Relaxed point defects in Bi2O3 (Pa-3)

Each is one defect in a periodic cell, named by the atoms that it adds and removes. Nearby atoms may have rearranged, and its site needn't be the most stable one. Unless it was free, the lattice is the bulk crystal's, which may come from another functional.

One Bi vacancy (Bi31O48, net moment 1 μB), relaxed in r2SCAN:
79
Lattice="11.3377 0 0 0 11.3377 0 11.3377 11.3377 11.3377" pbc="T T T"
Bi 8.372 0.154 0.116
Bi 8.6 5.941 0.127
Bi 5.518 2.635 0.174
Bi 11.366 8.385 0.184
O 4.242 1.174 0.812
O 1.512 7.058 0.838
O 9.705 2.134 1.148
O 12.274 4.266 1.324
O 7.086 7.729 1.286
O 9.941 6.905 1.393
O 4.645 9.806 1.384
O 6.979 12.232 1.483
O 9.177 10.152 1.591
O 7.913 4.679 1.733
O 12.416 9.704 2.114
O 4.489 3.587 2.731
Bi 5.371 11.269 2.688
Bi 8.544 2.91 2.752
Bi 8.368 8.561 2.788
Bi 11.583 5.492 2.874
Bi 14.029 8.557 2.903
Bi 11.087 11.231 2.88
Bi 5.883 5.665 3.041
O 10.189 3.994 3.617
O 6.753 9.799 3.563
O 4.362 14.04 3.69
O 4.144 6.492 4.088
O 14.798 10.169 4.072
O 12.517 12.234 4.224
O 10.358 9.893 4.325
O 12.895 4.631 4.386
O 6.713 15.56 4.353
O 6.945 6.962 4.484
O 12.821 7.776 4.507
O 9.765 12.71 4.637
Bi 11.309 14.032 5.326
Bi 5.721 8.417 5.414
Bi 13.945 11.529 5.547
Bi 14.144 5.85 5.588
Bi 8.605 11.204 5.722
Bi 8.45 16.648 5.783
Bi 11.384 8.662 5.851
Bi 16.996 14.383 5.853
O 12.87 9.991 6.545
O 15.404 15.555 6.469
O 7.344 9.053 6.645
O 9.649 14.975 6.714
O 16.179 7.108 6.967
O 12.365 12.762 7.006
O 18.26 15.831 7.036
O 10.012 10.503 7.102
O 7.75 12.58 7.239
O 9.08 17.953 7.411
O 15.837 12.891 7.808
O 12.44 18.617 7.762
Bi 11.517 11.485 8.422
Bi 8.568 14.15 8.404
Bi 19.702 19.689 8.389
Bi 16.718 17.146 8.466
Bi 14.087 19.733 8.546
Bi 17.164 11.442 8.633
Bi 14.232 14.08 8.564
Bi 11.131 17.089 8.637
O 10.249 13.063 9.13
O 18.081 18.618 9.263
O 13.408 12.488 9.732
O 14.92 18.058 9.668
O 15.651 10.401 9.839
O 12.691 16.084 9.888
O 10.375 18.536 9.927
O 17.91 12.854 10.008
O 12.979 20.546 10.123
O 15.416 14.852 10.178
O 21.234 15.754 10.484
O 18.45 21.311 10.503
Bi 11.248 14.329 11.202
Bi 17.027 19.945 11.201
Bi 14.205 22.437 11.201
Bi 13.999 16.778 11.331
